Relaxed surfaces of ZrCoAs (Pnma)

Miller indices refer to the conventional cell with roughly a = 6.5 Å, b = 3.9 Å, c = 7.2 Å. A slab's termination, or an adsorbate's site, needn't be the most stable one. Unless it was free, the lattice is the bulk crystal's, which may come from another functional.

A (210) slab (20 As, 20 Co and 20 Zr atoms), relaxed in r2SCAN:
60
Lattice="7.2229 0 0 0 10.0753 0 0 0 26.3914" pbc="T T F"
As 0.867 0.39 7.399
As 2.744 5.428 7.399
Zr 2.129 2.791 7.776
Zr 1.483 7.829 7.776
Co 0.496 4.9 8.296
Co 3.115 9.938 8.296
Co 6.805 2.227 8.44
Co 4.029 7.265 8.44
As 4.434 1.773 8.717
As 6.4 6.811 8.716
Zr 5.05 4.44 8.779
Zr 5.784 9.478 8.779
As 0.82 3.365 10.062
As 2.791 8.402 10.062
Zr 1.372 0.683 10.182
Zr 2.239 5.72 10.182
Co 3.172 2.74 10.606
Co 0.439 7.777 10.605
Co 4.086 0.177 10.796
Co 6.748 5.215 10.796
Zr 5.819 2.228 11.201
Zr 5.015 7.266 11.201
As 4.409 4.603 11.419
As 6.425 9.64 11.419
As 2.801 1.242 12.491
As 0.811 6.279 12.491
Zr 1.369 3.608 12.688
Zr 2.242 8.646 12.688
Co 0.449 0.66 13.13
Co 3.163 5.697 13.131
Co 4.06 3.092 13.261
Co 6.774 8.129 13.261
Zr 4.981 0.143 13.704
Zr 5.854 5.181 13.704
As 6.412 2.51 13.9
As 4.422 7.548 13.901
As 2.814 4.186 14.972
As 0.798 9.224 14.973
Zr 2.208 1.523 15.191
Zr 1.403 6.561 15.191
Co 0.475 3.574 15.595
Co 3.137 8.612 15.596
Co 6.784 1.012 15.786
Co 4.051 6.049 15.786
Zr 4.984 3.069 16.209
Zr 5.851 8.107 16.209
As 4.432 0.387 16.33
As 6.403 5.425 16.33
Zr 2.172 4.349 17.612
Zr 1.439 9.387 17.612
As 0.823 1.978 17.675
As 2.789 7.016 17.675
Co 3.194 1.525 17.952
Co 0.418 6.562 17.951
Co 6.727 3.889 18.095
Co 4.108 8.927 18.095
Zr 5.74 0.96 18.616
Zr 5.094 5.999 18.616
As 4.479 3.362 18.993
As 6.356 8.399 18.993

A (101) slab (12 As, 12 Co and 12 Zr atoms, net moment 3.7 μB), relaxed in r2SCAN:
36
Lattice="3.8417 0 0 0 9.7286 0 0 0 27.9786" pbc="T T F"
As 0.96 7.038 7.433
Zr 0.96 4.244 7.819
Zr 2.881 9.077 7.754
As 0.96 1.239 8.252
Co 2.881 2.482 8.368
Co 2.881 6.561 8.796
Co 0.96 8.45 9.47
As 2.881 4.313 9.752
Co 0.96 2.96 10.154
Zr 2.881 0.958 10.524
Zr 0.96 5.961 10.735
As 2.881 7.947 10.801
As 0.96 1.775 12.322
Zr 2.881 3.774 12.423
Zr 0.96 8.784 12.556
Co 2.881 6.787 13.037
As 0.96 5.446 13.427
Co 2.881 1.246 13.614
Co 0.96 3.12 14.364
As 2.881 8.649 14.551
Co 0.96 7.307 14.942
Zr 2.881 5.311 15.423
Zr 0.96 0.592 15.555
As 2.881 2.591 15.656
As 0.96 6.147 17.178
Zr 2.881 8.134 17.244
Zr 0.96 3.408 17.455
Co 2.881 1.406 17.824
As 0.96 0.053 18.226
Co 2.881 5.645 18.508
Co 0.96 7.534 19.182
Co 0.96 1.884 19.611
As 2.881 3.127 19.727
Zr 2.881 0.122 20.16
Zr 0.96 5.018 20.224
As 2.881 7.057 20.546

A (013) slab (20 As, 20 Co and 20 Zr atoms), relaxed in r2SCAN:
60
Lattice="6.5173 0 0 0 13.6015 0 0 0 23.9067" pbc="T T F"
As 1.713 1.952 7.482
As 1.547 8.753 7.481
Zr 0.081 6.45 7.683
Zr 3.177 13.25 7.683
As 4.719 4.51 7.891
As 5.057 11.311 7.891
Co 2.275 4.242 7.966
Co 0.984 11.043 7.966
Co 3.994 2.251 8.095
Co 5.783 9.053 8.095
Zr 3.325 6.798 8.301
Zr 6.451 13.599 8.301
Zr 0.113 3.167 9.38
Zr 3.146 9.967 9.38
Co 2.316 1.051 9.751
Co 0.943 7.852 9.75
As 1.478 5.574 9.858
As 1.781 12.375 9.858
Co 5.614 5.723 10.025
Co 4.161 12.524 10.025
As 4.756 1.237 10.057
As 5.02 8.038 10.056
Zr 3.402 3.668 10.308
Zr 6.374 10.469 10.308
Zr 3.201 6.716 11.629
Zr 0.058 13.516 11.629
As 1.467 2.297 11.701
As 1.792 9.098 11.701
Co 0.895 4.583 11.865
Co 2.364 11.384 11.866
Co 5.623 2.508 12.041
Co 4.154 9.309 12.041
As 5.051 4.794 12.205
As 4.725 11.595 12.206
Zr 3.317 0.375 12.278
Zr 6.459 7.176 12.277
Zr 3.115 3.423 13.599
Zr 0.144 10.224 13.599
Co 0.903 1.368 13.882
As 1.761 5.854 13.85
Co 2.356 8.168 13.881
As 1.497 12.655 13.851
As 5.04 1.516 14.049
As 4.737 8.317 14.049
Co 4.201 6.04 14.156
Co 5.575 12.84 14.156
Zr 6.405 3.924 14.527
Zr 3.371 10.725 14.527
Zr 3.192 0.293 15.606
Zr 0.067 7.093 15.605
Co 2.523 4.84 15.811
Co 0.734 11.64 15.812
Co 4.242 2.849 15.941
Co 5.534 9.65 15.941
As 1.798 2.581 16.015
As 1.46 9.381 16.015
Zr 6.437 0.641 16.224
Zr 3.34 7.442 16.224
As 4.804 5.139 16.425
As 4.971 11.94 16.426

A (112) slab (20 As, 20 Co and 20 Zr atoms, net moment 1.6 μB), relaxed in r2SCAN:
60
Lattice="7.5654 0 0 -3.6637 9.7971 0 0 0 26.0354" pbc="T T F"
As 2.144 2.342 7.4
As -0.832 4.866 7.449
Co 0.627 6.669 7.787
Zr 4.245 3.9 7.884
Zr 2.609 8.875 7.972
Co 1.563 0.147 8.123
Co 4.385 1.296 8.223
Zr -0.48 2.251 8.44
As 2.885 6.233 8.497
Zr -2.122 7.091 8.534
As -0.018 8.847 8.597
Co 1.332 4.374 8.65
Co -1.128 4.547 9.884
As 0.18 0.104 10.004
Zr 2.36 1.842 10.175
As 4.954 2.745 10.177
Zr 0.716 6.683 10.299
Co 3.613 7.641 10.526
Co -1.387 8.831 10.599
Zr 5.13 0.036 10.813
Zr 3.477 4.922 10.914
As 0.914 4.018 11.026
Co -0.551 2.151 11.207
As -1.878 6.589 11.204
Co 4.473 2.305 12.395
As 2.137 7.693 12.409
As 2.976 0.478 12.508
Zr -1.262 4.409 12.723
Zr -3.262 9.37 12.688
Co 1.658 5.429 12.988
Co 4.194 6.604 13.047
Zr 1.549 2.663 13.347
Zr -0.451 7.624 13.312
As 6.54 1.758 13.528
As 3.715 4.34 13.627
Co 1.379 9.728 13.64
Co 2.501 0.085 14.829
As 0.165 5.444 14.831
As -2.627 8.015 15.009
Zr 2.375 7.112 15.122
Zr 4.386 2.2 15.222
Co -0.326 3.202 15.436
Co 2.24 4.392 15.509
Zr 5.137 5.35 15.736
Zr 7.156 0.394 15.86
As 0.899 9.288 15.858
As 1.771 2.132 16.031
Co -0.585 7.486 16.151
As 5.87 3.186 17.438
Co 4.521 7.659 17.385
Zr 0.41 4.942 17.502
As 2.967 5.8 17.539
Zr -1.233 9.782 17.596
Co 5.131 0.94 17.813
Co 0.388 2.089 17.912
Zr 3.243 3.158 18.063
Co 5.225 5.364 18.249
Zr 1.607 8.133 18.151
As -0.881 7.167 18.586
As 3.709 9.691 18.635
